Relaxed structures: P63/mmc K3As(0001) on Fd-3m Si(111)

3 cells of K3As(0001) on 7 of Si(111), with [1-100] along [2-31]; the film is strained by +1.9% and +1.9% in the plane and −0.6% along its normal. The learned potential PET-MAD placed the film on the substrate, for up to three pairs of terminations. DFT then relaxed up to 6 Å on each side of the interface, with the rest of the substrate held and the rest of the film rigid, and the same atoms of each slab alone.

The interface (15 As, 7 H, 45 K and 112 Si atoms), relaxed in r2SCAN+rVV10:
179
Lattice="-1.9202 9.9774 0 -7.6806 -6.6516 0 0 0 64" pbc="T T F"
H -5.749 -3.32 6.679
H -7.669 0.006 6.679
H -3.829 0.006 6.679
H -9.589 3.332 6.679
H -5.749 3.332 6.679
H -1.909 3.332 6.679
H -3.829 6.657 6.679
Si -5.752 -3.322 8.173
Si -7.672 0.004 8.173
Si -3.832 0.004 8.173
Si -9.592 3.33 8.173
Si -5.752 3.33 8.173
Si -1.911 3.33 8.173
Si -3.832 6.655 8.173
Si -7.673 -2.215 8.929
Si -3.833 -2.215 8.929
Si -5.753 1.111 8.929
Si -1.913 1.111 8.929
Si -7.673 4.437 8.929
Si -3.833 4.437 8.929
Si -1.912 7.763 8.929
Si -7.671 -2.214 11.278
Si -3.831 -2.214 11.278
Si -5.751 1.112 11.278
Si -1.911 1.112 11.278
Si -7.671 4.438 11.278
Si -3.831 4.438 11.278
Si -1.911 7.764 11.278
Si -7.671 -4.431 12.058
Si -5.751 -1.106 12.058
Si -1.911 -1.106 12.058
Si -7.671 2.22 12.058
Si -3.831 2.22 12.058
Si -5.751 5.546 12.058
Si -1.91 5.546 12.058
Si -7.681 -4.434 14.405
Si -5.76 -1.109 14.405
Si -1.92 -1.109 14.405
Si -7.681 2.217 14.405
Si -3.84 2.217 14.405
Si -5.76 5.543 14.405
Si -1.92 5.543 14.405
Si -5.76 -3.326 15.188
Si -7.681 0 15.188
Si -3.84 0 15.188
Si 0 0 15.188
Si -5.76 3.326 15.188
Si -1.92 3.326 15.188
Si -3.84 6.652 15.188
Si -5.76 -3.326 17.54
Si -7.681 0 17.54
Si -3.84 0 17.54
Si 0 0 17.54
Si -5.76 3.326 17.54
Si -1.92 3.326 17.54
Si -3.84 6.652 17.54
Si -7.681 -2.217 18.324
Si -3.84 -2.217 18.324
Si -5.76 1.109 18.324
Si -1.92 1.109 18.324
Si -7.681 4.434 18.324
Si -3.84 4.434 18.324
Si -1.92 7.76 18.324
Si -7.681 -2.217 20.676
Si -3.84 -2.217 20.676
Si -5.76 1.109 20.676
Si -1.92 1.109 20.676
Si -7.681 4.434 20.676
Si -3.84 4.434 20.676
Si -1.92 7.76 20.676
Si -7.681 -4.434 21.459
Si -5.76 -1.109 21.459
Si -1.92 -1.109 21.459
Si -7.681 2.217 21.459
Si -3.84 2.217 21.459
Si -5.76 5.543 21.459
Si -1.92 5.543 21.459
Si -7.681 -4.434 23.811
Si -5.76 -1.109 23.811
Si -1.92 -1.109 23.811
Si -7.681 2.217 23.811
Si -3.84 2.217 23.811
Si -5.76 5.543 23.811
Si -1.92 5.543 23.811
Si -5.76 -3.326 24.595
Si -7.681 0 24.595
Si -3.84 0 24.595
Si 0 0 24.595
Si -5.76 3.326 24.595
Si -1.92 3.326 24.595
Si -3.84 6.652 24.595
Si -9.599 3.324 26.944
Si -5.761 -3.315 26.955
Si -7.664 -0.004 26.956
Si -3.851 -0.008 26.953
Si -5.751 3.306 26.962
Si -1.91 3.342 26.959
Si -3.854 6.651 26.961
Si -1.922 1.109 27.682
Si -7.677 4.436 27.691
Si -3.839 4.433 27.729
Si -1.916 7.756 27.694
Si -7.671 -2.214 27.765
Si -3.844 -2.215 27.761
Si -5.757 1.097 27.776
Si -3.902 -2.239 30.143
Si -1.927 1.137 30.056
Si -7.634 4.403 30.064
Si -3.823 4.423 30.085
Si -1.904 7.747 30.069
Si -7.64 -2.144 30.151
Si -5.705 1.061 30.155
Si -7.64 -4.431 30.629
Si -1.924 -1.1 30.638
Si -7.669 2.19 30.774
Si -5.749 5.497 30.84
Si -1.936 5.565 30.843
Si -3.797 2.226 30.881
Si -5.74 -1.103 31.156
K -1.45 3.558 33.246
K -5.719 2.783 33.321
K -4.279 6.915 33.256
As -5.729 -1.127 33.509
K -5.773 -4.453 33.635
K -8.604 0.539 33.726
K -2.83 0.511 33.682
As -9.553 3.334 35.276
As -3.765 4.468 35.355
K -6.426 2.731 36.737
K -0.915 3.046 36.707
K -3.955 7.622 36.728
K -5.682 -1.081 38.492
K -9.522 3.353 38.492
K -3.762 4.462 38.492
As -8.244 -3.3 40.2
K -8.883 0.028 40.199
K -3.123 1.136 40.199
As -6.324 2.243 40.2
K -6.963 5.571 40.199
As -4.404 7.786 40.2
K -5.684 -1.082 41.907
K -9.524 3.352 41.907
K -3.764 4.461 41.907
K -8.243 -3.298 43.546
K -6.323 2.245 43.546
K -4.403 7.788 43.546
As -5.681 -1.081 45.254
K -8.883 0.028 45.254
K -3.122 1.137 45.254
As -9.522 3.353 45.254
As -3.761 4.462 45.254
K -6.962 5.571 45.254
K -8.243 -3.298 46.961
K -6.323 2.245 46.961
K -4.403 7.787 46.961
K -5.682 -1.081 48.6
K -9.522 3.353 48.6
K -3.762 4.462 48.6
As -8.244 -3.3 50.308
K -8.883 0.028 50.307
K -3.123 1.136 50.307
As -6.324 2.243 50.308
K -6.963 5.571 50.307
As -4.404 7.786 50.308
K -5.684 -1.082 52.015
K -9.524 3.352 52.015
K -3.764 4.461 52.015
K -8.242 -3.296 53.659
K -6.322 2.247 53.659
K -4.402 7.79 53.659
As -5.675 -1.076 55.42
K -8.886 0.019 55.394
K -3.126 1.128 55.394
As -9.516 3.359 55.42
As -3.755 4.467 55.42
K -6.966 5.562 55.394
K -8.251 -3.306 57.143
K -6.331 2.237 57.143
K -4.411 7.78 57.143

The strained slab of P63/mmc K3As(0001) alone (15 As and 45 K atoms), relaxed in r2SCAN+rVV10:
60
Lattice="-1.9202 9.9774 0 -7.6806 -6.6516 0 0 0 38.4" pbc="T T F"
K -8.333 -2.529 7.32
K -3.588 7.572 7.325
K -6.767 1.775 7.356
K -6.9 5.595 8.598
K -3.029 1.145 8.656
As -5.75 -1.027 9.108
As -9.413 3.228 9.107
As -3.602 4.558 9.081
K -8.823 0.034 10.053
K -8.102 -3.538 10.719
K -2.666 -2.109 10.721
K -6.077 2.454 10.726
K -5.608 -1.066 12.429
K -9.448 3.368 12.429
K -3.688 4.477 12.429
As -8.17 -3.285 14.137
K -8.809 0.042 14.136
K -3.049 1.151 14.136
As -6.249 2.258 14.137
K -6.889 5.585 14.136
As -4.329 7.801 14.137
K -5.61 -1.067 15.844
K -9.45 3.367 15.844
K -3.689 4.476 15.844
K -8.169 -3.283 17.483
K -6.249 2.26 17.483
K -4.329 7.803 17.483
As -5.607 -1.067 19.19
K -8.808 0.043 19.191
K -3.048 1.151 19.191
As -9.447 3.368 19.19
As -3.687 4.476 19.19
K -6.888 5.585 19.191
K -8.169 -3.284 20.898
K -6.248 2.259 20.898
K -4.328 7.802 20.898
K -5.608 -1.066 22.537
K -9.448 3.368 22.537
K -3.688 4.477 22.537
As -8.17 -3.285 24.245
K -8.809 0.042 24.243
K -3.049 1.151 24.243
As -6.249 2.258 24.245
K -6.889 5.585 24.243
As -4.329 7.801 24.245
K -5.61 -1.067 25.951
K -9.45 3.367 25.951
K -3.689 4.476 25.951
K -8.168 -3.281 27.596
K -6.248 2.262 27.596
K -4.328 7.805 27.596
K -8.812 0.034 29.33
K -3.052 1.143 29.33
K -6.892 5.577 29.33
As -5.601 -1.061 29.357
As -9.441 3.373 29.357
As -3.681 4.482 29.357
K -8.177 -3.291 31.08
K -6.257 2.252 31.08
K -4.337 7.795 31.08
